Relaxed point defects in ZnRb2Se2 (Ibam)

Each is one defect in a periodic cell, named by the atoms that it adds and removes. Nearby atoms may have rearranged, and its site needn't be the most stable one. Unless it was free, the lattice is the bulk crystal's, which may come from another functional.

Zn in place of one Se atom (Rb20Se19Zn11, charge -3, atomic moments summing to 0.4 μB), relaxed in r2SCAN+rVV10:
50
Lattice="3.5493 -6.8112 9.7711 3.5493 6.8112 9.7711 -10.648 -6.8112 3.257" pbc="T T T"
Zn 0.19 0.273 1.564
Rb -2.228 -1.962 3.214
Rb -5.746 -4.688 3.261
Zn -0.022 -0.028 4.923
Rb -4.769 -1.966 6.394
Se -4.8 -5.426 6.506
Rb -1.235 -4.811 6.488
Rb -8.291 -4.834 6.578
Rb 2.336 -2.124 6.64
Se -1.358 -1.405 6.598
Se 1.315 1.31 6.583
Se -9.35 -8.3 6.73
Zn -3.527 -6.817 8.123
Zn -0.019 -0.054 8.184
Se -5.817 -1.521 9.548
Se -4.828 -8.165 9.74
Se -2.214 -5.42 9.727
Se 2.106 5.216 9.743
Rb 1.297 -5.006 9.776
Rb -5.904 -4.854 9.752
Rb -2.428 -1.979 9.84
Se 1.232 -1.459 9.827
Se -1.309 1.334 9.803
Rb 2.342 1.898 9.783
Zn -3.512 -6.771 11.357
Zn -0.018 -0.043 11.431
Zn -5.589 -12.017 13.016
Rb -5.885 -8.686 12.984
Se -2.144 -8.051 12.978
Se -4.795 -5.359 12.961
Rb -1.214 -4.753 13.007
Rb 2.392 -2.074 13.012
Rb -4.95 -1.834 13.032
Se 1.333 1.323 13.031
Se -1.325 -1.375 13.065
Se 2.071 -5.45 13.286
Zn -3.53 -6.768 14.611
Zn 0.014 -0.029 14.656
Se 5.582 1.303 16.076
Se -4.845 -8.165 16.181
Se -2.263 -5.393 16.246
Rb -5.901 -4.826 16.168
Rb 4.842 -2.009 16.286
Rb -2.415 -1.935 16.273
Se 1.32 -1.398 16.278
Rb 1.185 -4.843 16.424
Zn -3.59 -6.827 17.892
Rb -1.243 -4.863 19.497
Rb 2.309 -2.031 19.534
Zn -3.393 -6.589 21.262

Zn in place of one Rb atom (Rb19Se20Zn11, charge +1), loosely relaxed in r2SCAN+rVV10:
50
Lattice="3.5493 -6.8112 9.7711 3.5493 6.8112 9.7711 -10.648 -6.8112 3.257" pbc="T T T"
Zn 0.017 0.025 1.632
Rb -5.957 -4.802 3.256
Rb -2.298 -1.967 3.32
Zn 0.075 -0.009 4.896
Rb -8.328 -4.787 6.423
Se -9.336 -8.198 6.491
Se -4.851 -5.452 6.455
Rb -4.704 -1.997 6.535
Se 1.372 1.401 6.504
Rb -1.196 -4.881 6.595
Se -1.156 -1.42 6.607
Zn -3.598 -6.805 8.14
Zn 0.067 0.1 8.082
Rb -8.252 -8.851 9.711
Se -4.903 -8.208 9.733
Rb -5.895 -4.825 9.68
Rb 1.314 -4.708 9.787
Rb -2.392 -1.949 9.774
Se -5.821 -1.378 9.762
Se 1.696 -1.256 9.785
Se -1.226 1.311 9.779
Rb 2.116 2.333 9.777
Se 2.138 5.592 9.783
Se -2.358 -5.424 9.854
Zn -3.593 -7.001 11.372
Zn 0.047 0.096 11.485
Se -1.193 -1.428 12.945
Se -5.798 -12.266 13.017
Se -2.213 -8.181 13.017
Se -5.158 -5.698 13.021
Rb -1.147 -4.916 13.002
Rb -4.767 -2.01 13.013
Zn -6.779 -7.31 13.057
Se 2.272 -5.464 13.088
Rb 2.387 -2.052 13.108
Se 1.37 1.383 13.057
Zn -3.565 -7.015 14.678
Zn 0.029 -0.015 14.651
Se -2.322 -5.458 16.192
Rb -2.329 -1.992 16.231
Se -4.909 -8.209 16.289
Rb 1.168 -4.856 16.293
Rb -5.871 -4.826 16.341
Rb 4.745 -1.95 16.28
Se 1.278 -1.385 16.313
Se 5.792 1.365 16.268
Zn -3.577 -6.823 17.891
Rb 2.307 -1.966 19.517
Rb -1.262 -4.799 19.571
Zn -3.555 -6.791 21.166
